Relaxed structures from a DFT study of these cases:
- a 2-atom Ir cluster on TiN(111), with a full layer of NH in the places of the next N
- a single Ir adatom on TiN(111), with a full layer of NH in the places of the next N
- a 3-atom Ir cluster on TiN(111), with a full layer of NH in the places of the next N
- a 4-atom Ir cluster on TiN(111), with a full layer of NH in the places of the next N
- a 5-atom Ir cluster on TiN(111), with a full layer of NH in the places of the next N
- a 6-atom Ir cluster on TiN(111), with a full layer of NH in the places of the next N

They can include metastable forms and reference structures, such as a clean host or a free molecule. Learned potentials proposed many of the starting structures, and made any amorphous part.

A slab (H12Ir2N48O12Ti48), relaxed in r2SCAN+rVV10 with the first 48 atoms held:
122
Lattice="10.3475 0 0 -5.1737 8.9612 0 0 0 28.9" pbc="T T F"
O 1.725 0 2
O 6.898 0 2
O -0.862 1.494 2
O 4.311 1.494 2
O 1.725 2.987 2
O 6.898 2.987 2
O -0.862 4.481 2
O 4.311 4.481 2
O -3.449 5.974 2
O 1.725 5.974 2
O -0.862 7.468 2
O 4.311 7.468 2
Ti 3.449 0 2.95
Ti 8.623 0 2.95
Ti 0.862 1.494 2.95
Ti 6.036 1.494 2.95
Ti -1.725 2.987 2.95
Ti 3.449 2.987 2.95
Ti 0.862 4.481 2.95
Ti 6.036 4.481 2.95
Ti -1.725 5.974 2.95
Ti 3.449 5.974 2.95
Ti -4.312 7.468 2.95
Ti 0.862 7.468 2.95
N 0 0 4.17
N 5.174 0 4.17
N 2.587 1.494 4.17
N 7.761 1.494 4.17
N 0 2.987 4.17
N 5.174 2.987 4.17
N -2.587 4.481 4.17
N 2.587 4.481 4.17
N 0 5.974 4.17
N 5.174 5.974 4.17
N -2.587 7.468 4.17
N 2.587 7.468 4.17
Ti 1.725 0 5.389
Ti 6.898 0 5.389
Ti -0.862 1.494 5.389
Ti 4.311 1.494 5.389
Ti 1.725 2.987 5.389
Ti 6.898 2.987 5.389
Ti -0.862 4.481 5.389
Ti 4.311 4.481 5.389
Ti -3.449 5.974 5.389
Ti 1.725 5.974 5.389
Ti -0.862 7.468 5.389
Ti 4.311 7.468 5.389
N 8.622 0.004 6.603
N 0.861 1.495 6.608
N 6.039 1.495 6.603
N -1.724 2.988 6.615
N 3.446 2.989 6.603
N 0.861 4.481 6.615
N 6.038 4.481 6.608
N -1.724 5.973 6.615
N 3.446 5.972 6.603
N -4.308 7.467 6.603
N 0.861 7.466 6.608
N -1.725 8.958 6.603
Ti 5.167 0.009 7.809
Ti 2.597 1.495 7.809
Ti 7.753 1.48 7.829
Ti -0.002 2.991 7.84
Ti 5.17 2.977 7.809
Ti -2.582 4.481 7.84
Ti 2.603 4.481 7.829
Ti -0.003 5.97 7.84
Ti 5.17 5.984 7.808
Ti -2.595 7.481 7.829
Ti 2.597 7.466 7.809
Ti 5.167 8.953 7.809
N 1.719 0.011 9.044
N 4.311 1.494 9.043
N 9.472 1.501 9.047
N 1.725 3.003 9.046
N 6.912 2.979 9.046
N 4.323 4.481 9.043
N -3.436 5.982 9.047
N 1.725 5.959 9.046
N -0.876 7.46 9.047
N 4.311 7.468 9.043
N 1.719 8.951 9.044
N -0.862 4.481 9.084
Ti 0.887 1.451 10.208
Ti 5.987 4.481 10.208
Ti 0.887 7.511 10.208
Ti 8.641 0.009 10.277
Ti 6.034 1.514 10.276
Ti 3.433 2.976 10.275
Ti 8.621 2.983 10.343
Ti 0.868 4.481 10.344
Ti -1.727 5.979 10.345
Ti 3.433 5.986 10.275
Ti 6.034 7.448 10.276
Ti -1.707 8.953 10.276
N 0.007 0.002 11.342
N 2.582 1.489 11.341
N 5.172 2.994 11.341
N 5.172 5.968 11.341
N 2.582 7.473 11.341
N 0.007 8.96 11.341
N 7.756 1.485 11.363
N 0.025 2.944 11.446
N 2.597 4.481 11.363
N 7.709 4.48 11.445
N 0.026 6.018 11.446
N -2.592 7.476 11.363
H 0.354 2.374 12.226
H 7.05 4.479 12.225
H 0.356 6.588 12.226
H 5.202 0.038 12.356
H 2.607 1.45 12.356
H 7.759 1.491 12.379
H 5.125 2.993 12.356
H 2.592 4.481 12.379
H 5.126 5.969 12.356
H -2.589 7.47 12.379
H 2.606 7.511 12.356
H -5.145 8.922 12.356
Ir -0.864 4.482 12.526
Ir -0.872 4.486 14.735

A slab (H12Ir2N48O12Ti48), relaxed in r2SCAN+rVV10 with the first 48 atoms held:
122
Lattice="10.3475 0 0 -5.1737 8.9612 0 0 0 28.9" pbc="T T F"
O 1.725 0 2
O 6.898 0 2
O -0.862 1.494 2
O 4.311 1.494 2
O 1.725 2.987 2
O 6.898 2.987 2
O -0.862 4.481 2
O 4.311 4.481 2
O -3.449 5.974 2
O 1.725 5.974 2
O -0.862 7.468 2
O 4.311 7.468 2
Ti 3.449 0 2.95
Ti 8.623 0 2.95
Ti 0.862 1.494 2.95
Ti 6.036 1.494 2.95
Ti -1.725 2.987 2.95
Ti 3.449 2.987 2.95
Ti 0.862 4.481 2.95
Ti 6.036 4.481 2.95
Ti -1.725 5.974 2.95
Ti 3.449 5.974 2.95
Ti -4.312 7.468 2.95
Ti 0.862 7.468 2.95
N 0 0 4.17
N 5.174 0 4.17
N 2.587 1.494 4.17
N 7.761 1.494 4.17
N 0 2.987 4.17
N 5.174 2.987 4.17
N -2.587 4.481 4.17
N 2.587 4.481 4.17
N 0 5.974 4.17
N 5.174 5.974 4.17
N -2.587 7.468 4.17
N 2.587 7.468 4.17
Ti 1.725 0 5.389
Ti 6.898 0 5.389
Ti -0.862 1.494 5.389
Ti 4.311 1.494 5.389
Ti 1.725 2.987 5.389
Ti 6.898 2.987 5.389
Ti -0.862 4.481 5.389
Ti 4.311 4.481 5.389
Ti -3.449 5.974 5.389
Ti 1.725 5.974 5.389
Ti -0.862 7.468 5.389
Ti 4.311 7.468 5.389
N 3.453 0.001 6.606
N 8.628 0.001 6.618
N 0.859 1.489 6.618
N 6.045 1.489 6.606
N -1.723 2.984 6.602
N 3.446 2.984 6.608
N 0.861 4.471 6.606
N 6.038 4.484 6.597
N -1.729 5.973 6.597
N 3.446 5.971 6.606
N -4.313 7.471 6.611
N 0.866 7.468 6.608
Ti 5.178 0.002 7.819
Ti 2.599 1.476 7.834
Ti 7.776 1.498 7.842
Ti -0.012 2.976 7.841
Ti 5.183 2.985 7.783
Ti -2.588 4.481 7.811
Ti 2.582 4.477 7.818
Ti -0.004 5.964 7.784
Ti 5.164 5.961 7.813
Ti 2.595 7.448 7.834
Ti -2.572 7.47 7.814
Ti 5.175 8.956 7.879
N 4.311 1.492 9.045
N 1.722 2.981 9.042
N 6.895 2.997 9.04
N -0.87 4.488 9.039
N 4.29 4.484 9.043
N -3.457 5.987 9.03
N 1.725 5.973 9.044
N 4.309 7.444 9.039
N -0.856 7.488 9.043
N -3.427 8.95 9.04
N 1.731 8.96 9.042
N -0.849 1.47 9.108
Ti 6.007 1.511 10.248
Ti 3.462 3.013 10.249
Ti 0.862 4.515 10.248
Ti 6.046 4.465 10.219
Ti -1.717 5.957 10.219
Ti -4.285 7.42 10.243
Ti 0.833 7.469 10.249
Ti 8.523 0.007 10.28
Ti 0.905 1.585 10.277
Ti -1.712 2.967 10.3
Ti 3.41 0.032 10.394
Ti 3.441 6.024 10.39
N 5.17 0.019 11.348
N 5.186 3.009 11.335
N -2.596 4.496 11.329
N 2.572 4.493 11.348
N -0.025 5.974 11.335
N 7.734 1.511 11.351
N -0.002 3.018 11.352
N 5.151 5.921 11.439
N -2.532 7.459 11.439
N 2.664 1.604 11.494
N 2.452 7.455 11.494
Ir 1.393 0.019 12.194
Ir 4.462 7.768 12.194
H 2.977 2.093 12.329
H 5.23 2.976 12.349
H -2.561 4.436 12.342
H 5.427 5.426 12.284
H -0.018 5.921 12.349
H -2.24 6.97 12.282
H 1.875 7.424 12.331
H 5.17 0.033 12.363
H 7.638 1.434 12.359
H 0.115 3.065 12.358
H 2.563 4.503 12.363
H -0.763 1.328 13.064
N -0.258 0.452 13.187

A slab (H12Ir2N48O12Ti48, net moment 3.3 μB), relaxed in RPBE with the first 48 atoms held:
122
Lattice="10.3475 0 0 -5.1737 8.9612 0 0 0 28.9" pbc="T T F"
O 1.725 0 2
O 6.898 0 2
O -0.862 1.494 2
O 4.311 1.494 2
O 1.725 2.987 2
O 6.898 2.987 2
O -0.862 4.481 2
O 4.311 4.481 2
O -3.449 5.974 2
O 1.725 5.974 2
O -0.862 7.468 2
O 4.311 7.468 2
Ti 3.449 0 2.95
Ti 8.623 0 2.95
Ti 0.862 1.494 2.95
Ti 6.036 1.494 2.95
Ti -1.725 2.987 2.95
Ti 3.449 2.987 2.95
Ti 0.862 4.481 2.95
Ti 6.036 4.481 2.95
Ti -1.725 5.974 2.95
Ti 3.449 5.974 2.95
Ti -4.312 7.468 2.95
Ti 0.862 7.468 2.95
N 0 0 4.17
N 5.174 0 4.17
N 2.587 1.494 4.17
N 7.761 1.494 4.17
N 0 2.987 4.17
N 5.174 2.987 4.17
N -2.587 4.481 4.17
N 2.587 4.481 4.17
N 0 5.974 4.17
N 5.174 5.974 4.17
N -2.587 7.468 4.17
N 2.587 7.468 4.17
Ti 1.725 0 5.389
Ti 6.898 0 5.389
Ti -0.862 1.494 5.389
Ti 4.311 1.494 5.389
Ti 1.725 2.987 5.389
Ti 6.898 2.987 5.389
Ti -0.862 4.481 5.389
Ti 4.311 4.481 5.389
Ti -3.449 5.974 5.389
Ti 1.725 5.974 5.389
Ti -0.862 7.468 5.389
Ti 4.311 7.468 5.389
N 3.448 0 6.64
N 8.623 0 6.637
N 0.863 1.495 6.639
N 6.036 1.492 6.638
N -1.723 2.986 6.637
N 3.45 2.987 6.64
N 0.863 4.482 6.64
N 6.037 4.479 6.64
N -1.725 5.974 6.64
N 3.45 5.975 6.639
N 0.861 7.468 6.639
N 6.035 7.467 6.639
Ti 0.001 0.002 7.871
Ti 5.168 -0.001 7.877
Ti 2.586 1.497 7.881
Ti 7.76 1.495 7.873
Ti 0.003 2.992 7.877
Ti 5.178 2.978 7.878
Ti -2.581 4.472 7.878
Ti 2.591 4.482 7.878
Ti -0.003 5.976 7.881
Ti 5.177 5.969 7.88
Ti -2.591 7.465 7.878
Ti 2.585 7.468 7.871
N 1.726 -0.001 9.12
N 6.899 0 9.113
N -0.863 1.493 9.113
N 4.313 1.494 9.123
N 1.723 2.985 9.122
N 6.897 2.989 9.124
N -0.864 4.48 9.123
N 4.309 4.483 9.121
N -3.45 5.977 9.121
N 1.724 5.973 9.12
N -0.86 7.468 9.122
N 4.314 7.464 9.113
Ti 3.463 0.001 10.379
Ti 0.857 1.479 10.382
Ti 6.043 1.5 10.377
Ti 3.447 2.988 10.379
Ti 8.614 2.985 10.377
Ti 0.855 4.47 10.379
Ti 6.03 4.492 10.379
Ti -1.724 5.977 10.378
Ti 3.436 5.99 10.392
Ti -4.318 7.487 10.392
Ti 0.878 7.465 10.382
Ti 3.451 8.958 10.362
N 5.178 0.001 11.467
N 2.59 1.494 11.466
N 7.761 1.493 11.463
N -0.003 2.984 11.467
N 5.172 2.992 11.466
N -2.59 4.485 11.466
N 2.585 4.479 11.467
N -0.001 5.972 11.466
N 5.172 5.978 11.467
N -2.585 7.469 11.467
N 2.588 7.467 11.461
N -5.174 8.96 11.461
H 7.819 1.394 12.48
H 2.576 1.481 12.487
H -0.027 2.929 12.487
H 5.186 2.987 12.486
H 2.591 4.512 12.488
H 7.755 4.47 12.486
H 0.016 5.978 12.487
H 5.137 6.037 12.486
H -2.615 7.479 12.488
H 2.649 7.541 12.523
H 5.077 8.947 12.522
H 0.063 8.955 12.487
Ir 9.911 0.031 14.788
Ir 2.809 7.855 14.781

A slab (H12Ir2N48O12Ti48, net moment 2.9 μB), relaxed in PBEsol with the first 48 atoms held:
122
Lattice="10.3475 0 0 -5.1737 8.9612 0 0 0 28.9" pbc="T T F"
O 1.725 0 2
O 6.898 0 2
O -0.862 1.494 2
O 4.311 1.494 2
O 1.725 2.987 2
O 6.898 2.987 2
O -0.862 4.481 2
O 4.311 4.481 2
O -3.449 5.974 2
O 1.725 5.974 2
O -0.862 7.468 2
O 4.311 7.468 2
Ti 3.449 0 2.95
Ti 8.623 0 2.95
Ti 0.862 1.494 2.95
Ti 6.036 1.494 2.95
Ti -1.725 2.987 2.95
Ti 3.449 2.987 2.95
Ti 0.862 4.481 2.95
Ti 6.036 4.481 2.95
Ti -1.725 5.974 2.95
Ti 3.449 5.974 2.95
Ti -4.312 7.468 2.95
Ti 0.862 7.468 2.95
N 0 0 4.17
N 5.174 0 4.17
N 2.587 1.494 4.17
N 7.761 1.494 4.17
N 0 2.987 4.17
N 5.174 2.987 4.17
N -2.587 4.481 4.17
N 2.587 4.481 4.17
N 0 5.974 4.17
N 5.174 5.974 4.17
N -2.587 7.468 4.17
N 2.587 7.468 4.17
Ti 1.725 0 5.389
Ti 6.898 0 5.389
Ti -0.862 1.494 5.389
Ti 4.311 1.494 5.389
Ti 1.725 2.987 5.389
Ti 6.898 2.987 5.389
Ti -0.862 4.481 5.389
Ti 4.311 4.481 5.389
Ti -3.449 5.974 5.389
Ti 1.725 5.974 5.389
Ti -0.862 7.468 5.389
Ti 4.311 7.468 5.389
N 3.446 0 6.593
N 8.623 0 6.587
N 0.864 1.495 6.591
N 6.034 1.492 6.588
N -1.722 2.988 6.588
N 3.45 2.988 6.593
N 0.864 4.483 6.593
N 6.036 4.48 6.593
N -1.725 5.974 6.593
N 3.451 5.973 6.593
N 0.86 7.467 6.591
N 6.036 7.465 6.592
Ti 0.003 -0.001 7.783
Ti 5.167 0.001 7.794
Ti 2.586 1.497 7.802
Ti 7.758 1.498 7.784
Ti 0.003 2.994 7.794
Ti 5.176 2.98 7.797
Ti -2.582 4.475 7.797
Ti 2.59 4.482 7.8
Ti -0.002 5.976 7.801
Ti 5.177 5.969 7.801
Ti -2.59 7.465 7.8
Ti 2.586 7.465 7.783
N 6.899 0.001 8.992
N -0.863 1.493 8.992
N 4.315 1.494 9.017
N 1.722 2.984 9.016
N 6.896 2.991 9.013
N -0.864 4.478 9.016
N 4.306 4.489 9.017
N -3.454 5.983 9.017
N 1.724 5.968 9.012
N -0.859 7.469 9.016
N 4.316 7.461 9.002
N -3.443 8.959 9.013
Ti 0.857 1.476 10.238
Ti 6.05 1.502 10.235
Ti 3.449 2.989 10.24
Ti 8.609 2.979 10.233
Ti 6.028 4.496 10.241
Ti -1.726 5.976 10.24
Ti 0.88 7.463 10.238
Ti 3.45 8.958 10.209
Ti 3.474 0.002 10.251
Ti 0.848 4.46 10.251
Ti 3.428 5.999 10.268
Ti -4.323 7.5 10.269
N -0.006 0.011 11.281
N 5.192 0 11.305
N 2.594 1.494 11.299
N 7.764 1.489 11.288
N -0.01 2.971 11.304
N 5.174 2.993 11.297
N 2.583 4.477 11.304
N 7.756 4.484 11.297
N -0.004 5.969 11.299
N 5.171 5.979 11.306
N -2.581 7.469 11.305
N 2.58 7.478 11.279
H 5.377 0.026 12.32
H 7.874 1.319 12.316
H 2.568 1.478 12.323
H -0.128 2.83 12.32
H 5.211 2.962 12.32
H 7.765 4.435 12.32
H 2.58 4.51 12.328
H 0.022 5.983 12.323
H 5.132 6.045 12.329
H -2.607 7.488 12.328
H 10.113 0.118 12.37
H 2.6 7.723 12.371
Ir 9.521 0.638 14.188
Ir 2.442 8.463 14.197

A slab (H12Ir2N48O12Ti48), relaxed in RPBE with the first 48 atoms held:
122
Lattice="10.3475 0 0 -5.1737 8.9612 0 0 0 28.9" pbc="T T F"
O 1.725 0 2
O 6.898 0 2
O -0.862 1.494 2
O 4.311 1.494 2
O 1.725 2.987 2
O 6.898 2.987 2
O -0.862 4.481 2
O 4.311 4.481 2
O -3.449 5.974 2
O 1.725 5.974 2
O -0.862 7.468 2
O 4.311 7.468 2
Ti 3.449 0 2.95
Ti 8.623 0 2.95
Ti 0.862 1.494 2.95
Ti 6.036 1.494 2.95
Ti -1.725 2.987 2.95
Ti 3.449 2.987 2.95
Ti 0.862 4.481 2.95
Ti 6.036 4.481 2.95
Ti -1.725 5.974 2.95
Ti 3.449 5.974 2.95
Ti -4.312 7.468 2.95
Ti 0.862 7.468 2.95
N 0 0 4.17
N 5.174 0 4.17
N 2.587 1.494 4.17
N 7.761 1.494 4.17
N 0 2.987 4.17
N 5.174 2.987 4.17
N -2.587 4.481 4.17
N 2.587 4.481 4.17
N 0 5.974 4.17
N 5.174 5.974 4.17
N -2.587 7.468 4.17
N 2.587 7.468 4.17
Ti 1.725 0 5.389
Ti 6.898 0 5.389
Ti -0.862 1.494 5.389
Ti 4.311 1.494 5.389
Ti 1.725 2.987 5.389
Ti 6.898 2.987 5.389
Ti -0.862 4.481 5.389
Ti 4.311 4.481 5.389
Ti -3.449 5.974 5.389
Ti 1.725 5.974 5.389
Ti -0.862 7.468 5.389
Ti 4.311 7.468 5.389
N 8.626 -0.001 6.635
N 0.862 1.49 6.635
N 6.035 1.497 6.635
N -1.726 2.99 6.641
N 3.452 2.988 6.635
N 0.86 4.483 6.635
N 6.037 4.483 6.649
N -1.727 5.974 6.649
N 3.452 5.974 6.641
N -4.31 7.466 6.649
N 0.86 7.466 6.635
N -1.726 8.959 6.641
Ti -0.008 0.014 7.887
Ti 2.579 1.502 7.865
Ti 7.753 1.486 7.865
Ti 0.011 2.99 7.865
Ti 5.166 2.974 7.886
Ti -2.589 4.484 7.901
Ti 2.583 4.47 7.865
Ti 0.016 5.974 7.886
Ti 5.178 5.974 7.902
Ti -2.589 7.464 7.902
Ti 2.583 7.478 7.865
Ti 0.011 8.959 7.865
N 6.898 0 9.116
N -0.869 1.505 9.118
N 4.305 1.482 9.117
N 1.724 2.987 9.116
N 6.886 2.996 9.122
N -0.864 4.496 9.123
N 4.325 4.475 9.122
N 1.738 5.974 9.117
N -0.864 7.453 9.122
N 4.325 7.474 9.123
N -3.461 8.952 9.123
N -3.449 5.974 9.167
Ti 3.476 0.046 10.303
Ti -1.698 2.941 10.303
Ti 3.396 5.974 10.302
Ti 0.883 1.484 10.365
Ti 6.057 1.504 10.365
Ti 3.447 3.01 10.365
Ti 0.843 4.468 10.365
Ti 6.034 4.478 10.449
Ti -1.721 5.974 10.45
Ti 0.843 7.481 10.365
Ti 3.447 8.938 10.365
Ti -4.313 7.47 10.45
N -0.005 0.01 11.483
N 5.17 0.006 11.461
N 2.594 1.493 11.461
N 7.767 1.495 11.461
N -0.004 2.982 11.461
N 5.168 2.978 11.483
N 2.584 4.487 11.461
N 0.011 5.974 11.483
N 2.584 7.461 11.461
N -2.568 4.448 11.59
N 5.134 5.974 11.589
N -2.567 7.501 11.59
H -2.224 3.853 12.35
H 4.447 5.973 12.349
H -2.223 8.097 12.349
H -0.011 0.02 12.505
H 5.2 0.048 12.481
H 7.788 1.447 12.481
H 2.615 1.54 12.481
H 0.026 2.94 12.481
H 5.162 2.968 12.504
H 2.533 4.482 12.481
H 0.023 5.975 12.504
H 2.533 7.467 12.481
Ir 6.896 5.975 12.729
Ir 6.889 5.977 14.952

A slab (H12Ir2N48O12Ti48), relaxed in PBEsol with the first 48 atoms held:
122
Lattice="10.3475 0 0 -5.1737 8.9612 0 0 0 28.9" pbc="T T F"
O 1.725 0 2
O 6.898 0 2
O -0.862 1.494 2
O 4.311 1.494 2
O 1.725 2.987 2
O 6.898 2.987 2
O -0.862 4.481 2
O 4.311 4.481 2
O -3.449 5.974 2
O 1.725 5.974 2
O -0.862 7.468 2
O 4.311 7.468 2
Ti 3.449 0 2.95
Ti 8.623 0 2.95
Ti 0.862 1.494 2.95
Ti 6.036 1.494 2.95
Ti -1.725 2.987 2.95
Ti 3.449 2.987 2.95
Ti 0.862 4.481 2.95
Ti 6.036 4.481 2.95
Ti -1.725 5.974 2.95
Ti 3.449 5.974 2.95
Ti -4.312 7.468 2.95
Ti 0.862 7.468 2.95
N 0 0 4.17
N 5.174 0 4.17
N 2.587 1.494 4.17
N 7.761 1.494 4.17
N 0 2.987 4.17
N 5.174 2.987 4.17
N -2.587 4.481 4.17
N 2.587 4.481 4.17
N 0 5.974 4.17
N 5.174 5.974 4.17
N -2.587 7.468 4.17
N 2.587 7.468 4.17
Ti 1.725 0 5.389
Ti 6.898 0 5.389
Ti -0.862 1.494 5.389
Ti 4.311 1.494 5.389
Ti 1.725 2.987 5.389
Ti 6.898 2.987 5.389
Ti -0.862 4.481 5.389
Ti 4.311 4.481 5.389
Ti -3.449 5.974 5.389
Ti 1.725 5.974 5.389
Ti -0.862 7.468 5.389
Ti 4.311 7.468 5.389
N 0.862 1.49 6.589
N 6.036 1.497 6.589
N -1.726 2.989 6.595
N 3.452 2.989 6.589
N 0.86 4.483 6.589
N 6.036 4.481 6.602
N -1.725 5.974 6.602
N 3.451 5.974 6.595
N -4.311 7.467 6.602
N 0.86 7.466 6.589
N -1.725 8.96 6.595
N 3.452 8.96 6.589
Ti -0.008 0.013 7.807
Ti 2.579 1.503 7.788
Ti 7.753 1.485 7.788
Ti 0.012 2.989 7.788
Ti 5.166 2.974 7.807
Ti -2.589 4.484 7.819
Ti 2.583 4.47 7.788
Ti 0.015 5.974 7.807
Ti 5.178 5.974 7.819
Ti -2.589 7.465 7.819
Ti 2.583 7.479 7.788
Ti 0.012 8.959 7.788
N 6.898 0 9.011
N -0.868 1.503 9.012
N 4.306 1.484 9.011
N 1.724 2.987 9.011
N 6.886 2.995 9.014
N -0.862 4.495 9.014
N 4.324 4.474 9.014
N -3.449 5.974 9.043
N 1.736 5.974 9.012
N -0.862 7.453 9.014
N 4.324 7.475 9.014
N -3.462 8.954 9.014
Ti 3.475 0.045 10.167
Ti 0.881 1.485 10.228
Ti 6.055 1.502 10.228
Ti -1.699 2.943 10.167
Ti 3.447 3.008 10.228
Ti 0.845 4.469 10.228
Ti 3.398 5.974 10.167
Ti 0.845 7.48 10.228
Ti 3.447 8.94 10.228
Ti 6.033 4.475 10.297
Ti -1.718 5.974 10.297
Ti -4.315 7.473 10.297
N -0.004 0.007 11.319
N 5.168 0.005 11.3
N 2.594 1.491 11.3
N 7.768 1.496 11.3
N -0.006 2.982 11.3
N 5.17 2.98 11.319
N 2.586 4.488 11.3
N 0.008 5.974 11.319
N 2.586 7.46 11.3
N -2.563 4.439 11.408
N 5.125 5.974 11.408
N -2.562 7.511 11.407
H -2.224 3.852 12.187
H 4.447 5.974 12.187
H -2.223 8.097 12.187
H -0.001 0.002 12.344
H 5.2 0.05 12.322
H 7.79 1.445 12.323
H 2.616 1.541 12.322
H 0.027 2.937 12.322
H 5.172 2.985 12.344
H 2.53 4.482 12.323
H 0.002 5.975 12.344
H 2.531 7.466 12.323
Ir -3.449 5.976 12.442
Ir -3.446 5.984 14.644

A slab (H12Ir3N48O12Ti48), relaxed in r2SCAN+rVV10 with the first 48 atoms held:
123
Lattice="10.3475 0 0 -5.1737 8.9612 0 0 0 28.9" pbc="T T F"
O 1.725 0 2
O 6.898 0 2
O -0.862 1.494 2
O 4.311 1.494 2
O 1.725 2.987 2
O 6.898 2.987 2
O -0.862 4.481 2
O 4.311 4.481 2
O -3.449 5.974 2
O 1.725 5.974 2
O -0.862 7.468 2
O 4.311 7.468 2
Ti 3.449 0 2.95
Ti 8.623 0 2.95
Ti 0.862 1.494 2.95
Ti 6.036 1.494 2.95
Ti -1.725 2.987 2.95
Ti 3.449 2.987 2.95
Ti 0.862 4.481 2.95
Ti 6.036 4.481 2.95
Ti -1.725 5.974 2.95
Ti 3.449 5.974 2.95
Ti -4.312 7.468 2.95
Ti 0.862 7.468 2.95
N 0 0 4.17
N 5.174 0 4.17
N 2.587 1.494 4.17
N 7.761 1.494 4.17
N 0 2.987 4.17
N 5.174 2.987 4.17
N -2.587 4.481 4.17
N 2.587 4.481 4.17
N 0 5.974 4.17
N 5.174 5.974 4.17
N -2.587 7.468 4.17
N 2.587 7.468 4.17
Ti 1.725 0 5.389
Ti 6.898 0 5.389
Ti -0.862 1.494 5.389
Ti 4.311 1.494 5.389
Ti 1.725 2.987 5.389
Ti 6.898 2.987 5.389
Ti -0.862 4.481 5.389
Ti 4.311 4.481 5.389
Ti -3.449 5.974 5.389
Ti 1.725 5.974 5.389
Ti -0.862 7.468 5.389
Ti 4.311 7.468 5.389
N 0.867 1.494 6.603
N 6.037 1.49 6.607
N -1.72 2.988 6.599
N 3.449 2.988 6.604
N 0.864 4.486 6.611
N 6.033 4.477 6.603
N -1.725 5.97 6.608
N 3.443 5.975 6.611
N 0.861 7.47 6.607
N 6.033 7.464 6.599
N -1.722 8.958 6.607
N 3.453 8.96 6.608
Ti 2.596 1.497 7.821
Ti 7.773 1.504 7.802
Ti 0 2.986 7.811
Ti 5.166 2.981 7.82
Ti 2.595 4.465 7.817
Ti 7.757 4.459 7.816
Ti 0.008 5.991 7.825
Ti 5.174 5.973 7.811
Ti -2.602 7.462 7.802
Ti 2.568 7.469 7.825
Ti -5.154 8.954 7.817
Ti 0.004 8.954 7.831
N -0.859 1.499 9.034
N 4.313 1.491 9.046
N 1.725 2.993 9.048
N 6.904 2.986 9.04
N -0.864 4.47 9.03
N 4.306 4.483 9.048
N 6.892 5.973 9.034
N 4.321 7.463 9.03
N -3.451 8.955 9.041
N 1.708 6.003 9.077
N -0.84 7.471 9.051
N 1.711 8.943 9.051
Ti 8.63 0.01 10.23
Ti 6.09 1.529 10.215
Ti -1.737 5.972 10.23
Ti -1.783 8.931 10.216
Ti 0.862 1.499 10.275
Ti 3.451 2.983 10.305
Ti 8.614 2.971 10.33
Ti 0.853 4.49 10.284
Ti 6.031 4.484 10.275
Ti 3.445 5.987 10.284
Ti -4.293 7.467 10.33
Ti 0.86 7.472 10.5
N -0.002 0.004 11.333
N 2.593 1.489 11.345
N 7.768 1.487 11.323
N 5.174 2.979 11.345
N -2.589 4.484 11.333
N 2.589 4.477 11.336
N -0.045 5.92 11.331
N -2.585 7.457 11.323
N 2.655 7.48 11.331
N 0.002 2.986 11.35
N 5.173 5.972 11.35
N 5.127 0.081 11.519
H 4.652 0.919 11.883
H 10.248 0 12.347
H 7.703 1.212 12.348
H -2.537 4.567 12.347
H -2.314 7.375 12.349
H 2.523 1.413 12.357
H -0.001 2.995 12.367
H 5.277 3.005 12.357
H 2.557 4.535 12.35
H -0.295 5.887 12.367
H 5.167 5.979 12.366
H 2.808 7.68 12.368
Ir 0.434 8.205 13.253
Ir -1.06 6.851 14.183
Ir 2.356 8.817 14.184
